Relaxed structures: Cu(111) on In2O3(110) (bixbyite structure)

The metal film is strained to fit the substrate, and the learned potential PET-MAD placed it. DFT then relaxed the substrate's upper half and the film's two nearest planes, with the rest of the film rigid.

The substrate's slab alone (64 In and 96 O atoms), relaxed in r2SCAN+rVV10:
160
Lattice="8.7716 0 0 2.9239 16.5399 0 0 0 32.2235" pbc="T T F"
O 6.474 0.1 5.5
O 3.55 8.37 5.5
O 3.742 2.054 5.558
O 9.59 10.324 5.558
O 8.435 2.392 5.707
O 6.102 5.756 5.714
O 5.511 10.662 5.707
O 3.178 14.026 5.714
In 1.669 1.827 5.794
In 7.517 10.097 5.794
In 7.316 4.133 5.922
In 10.224 8.248 5.914
In 4.392 12.403 5.922
In 7.3 16.518 5.914
O 2.006 6.178 6.046
O 8.055 8.102 6.023
O 7.853 14.448 6.046
O 5.131 16.372 6.023
In 4.131 6.4 6.093
In 9.979 14.67 6.093
In 7.132 1.166 7.237
In 4.208 9.436 7.237
O 8.353 5.175 7.426
O 5.429 13.445 7.426
O 1.941 2.932 7.524
O 6.291 3.176 7.482
In 7.106 6.943 7.495
O 7.789 11.202 7.524
O 3.367 11.446 7.482
In 4.182 15.213 7.495
In 4.176 2.817 7.577
In 10.024 11.087 7.577
O 3.883 4.915 7.729
O 5.048 7.526 7.733
O 9.731 13.185 7.729
O 10.895 15.795 7.733
O 5.008 0.78 7.807
In 1.675 5.075 7.827
O 2.084 9.05 7.807
In 7.523 13.345 7.827
O 7.91 8.266 9.02
O 4.986 16.536 9.02
O 8.08 1.842 9.082
O 5.156 10.112 9.082
In 7.514 3.982 9.168
In 4.59 12.252 9.168
O 2.256 6.555 9.336
O 8.103 14.825 9.336
In 1.457 2.078 9.428
O 6.542 5.849 9.417
In 4.402 6.202 9.388
In 7.304 10.348 9.428
O 3.618 14.119 9.417
In 10.25 14.472 9.388
In 4.179 0.147 9.639
In 10.027 8.417 9.639
O 3.604 2.296 9.661
O 0.834 4.162 9.713
O 9.451 10.566 9.661
O 6.682 12.432 9.713
In 7.118 7.364 10.9
In 4.194 15.634 10.9
O 6.711 3.374 11.035
O 3.786 4.893 11.02
O 3.787 11.644 11.035
O 9.634 13.163 11.02
O 4.91 7.481 11.066
O 10.757 15.751 11.066
In 7.508 1.314 11.177
In 1.66 5.449 11.177
In 4.584 9.584 11.177
In 7.508 13.719 11.177
O 5.421 0.905 11.279
O 0.954 1.244 11.336
O 9.199 7.261 11.34
O 2.497 9.175 11.279
O 6.802 9.514 11.336
O 6.275 15.531 11.34
In 4.584 2.961 11.419
In 10.431 11.231 11.419
O 9.461 4.238 12.645
O 6.537 12.508 12.645
In 4.58 6.062 12.721
O 6.801 6.225 12.682
In 10.428 14.332 12.721
O 3.877 14.495 12.682
O 3.357 1.909 12.915
O 9.205 10.179 12.915
In 4.393 0.001 12.972
In 7.31 4.125 12.992
O 2.493 6.359 13.011
In 1.469 8.271 12.972
In 4.386 12.395 12.992
O 8.341 14.629 13.011
O 7.836 2.024 13.232
In 1.277 2.2 13.239
O 4.912 10.294 13.232
In 7.125 10.47 13.239
O 5.159 4.016 13.294
O 2.235 12.286 13.294
In 1.253 5.303 14.493
In 7.101 13.573 14.493
O 5.442 1.015 14.608
O 4.888 7.039 14.588
O 9.19 7.38 14.648
O 2.518 9.285 14.608
O 10.735 15.309 14.588
O 6.266 15.65 14.648
In 7.11 6.954 14.709
In 4.186 15.224 14.709
In 4.195 2.824 14.766
In 10.043 11.094 14.766
O 0.964 0.797 14.923
O 2.084 3.379 14.934
O 7.912 4.886 14.935
O 6.811 9.067 14.923
O 7.932 11.649 14.934
O 4.989 13.156 14.935
In 7.529 0.892 14.988
In 4.605 9.162 14.988
O 5.058 4.145 16.221
O 2.267 6.028 16.187
O 10.906 12.415 16.221
O 8.115 14.298 16.187
In 1.681 8.144 16.315
In 7.529 16.414 16.315
O 8.134 2.448 16.478
O 5.21 10.718 16.478
O 3.623 1.718 16.621
In 1.497 2.081 16.639
In 4.393 6.211 16.571
O 9.471 9.988 16.621
In 7.345 10.351 16.639
In 10.241 14.481 16.571
O 6.525 6.461 16.749
O 3.601 14.731 16.749
O 6.716 0.005 16.906
In 7.13 4.295 16.88
O 3.792 8.274 16.906
In 4.206 12.565 16.88
In 4.173 3.344 18.049
In 10.021 11.614 18.049
In 7.538 1.372 18.214
O 2.065 3.37 18.191
In 1.688 5.436 18.195
O 9.752 7.514 18.23
In 4.614 9.642 18.214
O 7.913 11.64 18.191
In 7.535 13.706 18.195
O 6.829 15.784 18.23
O 0.737 0.693 18.341
In 7.713 7.217 18.274
O 6.584 8.963 18.341
In 4.789 15.486 18.274
O 8.336 5.19 18.39
O 5.412 13.46 18.39
O 6.17 2.869 18.511
O 3.828 5.439 18.485
O 3.246 11.139 18.511
O 9.675 13.708 18.485

The strained film alone (104 Cu atoms), relaxed in r2SCAN+rVV10:
104
Lattice="8.7716 0 0 2.9239 16.5399 0 0 0 32.2235" pbc="T T F"
Cu 4.199 0.714 20.767
Cu 8.585 0.714 20.767
Cu 2.062 1.986 20.767
Cu 6.448 1.986 20.767
Cu 4.311 3.259 20.767
Cu 8.697 3.259 20.767
Cu 2.175 4.531 20.767
Cu 6.56 4.531 20.767
Cu 4.424 5.803 20.767
Cu 8.809 5.803 20.767
Cu 2.287 7.076 20.767
Cu 6.673 7.076 20.767
Cu 4.536 8.348 20.767
Cu 8.922 8.348 20.767
Cu 2.399 9.62 20.767
Cu 6.785 9.62 20.767
Cu 4.649 10.893 20.767
Cu 9.034 10.893 20.767
Cu 2.512 12.165 20.767
Cu 6.898 12.165 20.767
Cu 4.761 13.437 20.767
Cu 9.147 13.437 20.767
Cu 2.624 14.71 20.767
Cu 7.01 14.71 20.767
Cu 4.873 15.982 20.767
Cu 9.259 15.982 20.767
Cu 1.279 0.75 22.791
Cu 5.665 0.75 22.791
Cu 3.528 2.022 22.791
Cu 7.914 2.022 22.791
Cu 1.391 3.294 22.791
Cu 5.777 3.294 22.791
Cu 3.64 4.567 22.791
Cu 8.026 4.567 22.791
Cu 1.504 5.839 22.791
Cu 5.89 5.839 22.791
Cu 3.753 7.111 22.791
Cu 8.139 7.111 22.791
Cu 1.616 8.383 22.791
Cu 6.002 8.383 22.791
Cu 3.865 9.656 22.791
Cu 8.251 9.656 22.791
Cu 6.114 10.928 22.791
Cu 10.5 10.928 22.791
Cu 3.978 12.2 22.791
Cu 8.364 12.2 22.791
Cu 6.227 13.473 22.791
Cu 10.613 13.473 22.791
Cu 4.09 14.745 22.791
Cu 8.476 14.745 22.791
Cu 6.339 16.017 22.791
Cu 10.725 16.017 22.791
Cu 2.748 0.783 24.828
Cu 7.134 0.783 24.828
Cu 0.612 2.056 24.828
Cu 4.998 2.056 24.828
Cu 2.861 3.328 24.828
Cu 7.247 3.328 24.828
Cu 5.11 4.6 24.828
Cu 9.496 4.6 24.828
Cu 2.973 5.873 24.828
Cu 7.359 5.873 24.828
Cu 5.222 7.145 24.828
Cu 9.608 7.145 24.828
Cu 3.086 8.417 24.828
Cu 7.472 8.417 24.828
Cu 5.335 9.689 24.828
Cu 9.721 9.689 24.828
Cu 3.198 10.962 24.828
Cu 7.584 10.962 24.828
Cu 5.447 12.234 24.828
Cu 9.833 12.234 24.828
Cu 3.311 13.506 24.828
Cu 7.697 13.506 24.828
Cu 5.56 14.779 24.828
Cu 9.946 14.779 24.828
Cu 3.423 16.051 24.828
Cu 7.809 16.051 24.828
Cu 4.21 0.783 26.884
Cu 8.596 0.783 26.884
Cu 2.074 2.056 26.884
Cu 6.46 2.056 26.884
Cu 4.323 3.328 26.884
Cu 8.709 3.328 26.884
Cu 2.186 4.6 26.884
Cu 6.572 4.6 26.884
Cu 4.435 5.873 26.884
Cu 8.821 5.873 26.884
Cu 2.299 7.145 26.884
Cu 6.684 7.145 26.884
Cu 4.548 8.417 26.884
Cu 8.934 8.417 26.884
Cu 2.411 9.689 26.884
Cu 6.797 9.689 26.884
Cu 4.66 10.962 26.884
Cu 9.046 10.962 26.884
Cu 2.524 12.234 26.884
Cu 6.909 12.234 26.884
Cu 4.773 13.506 26.884
Cu 9.158 13.506 26.884
Cu 2.636 14.779 26.884
Cu 7.022 14.779 26.884
Cu 4.885 16.051 26.884
Cu 9.271 16.051 26.884
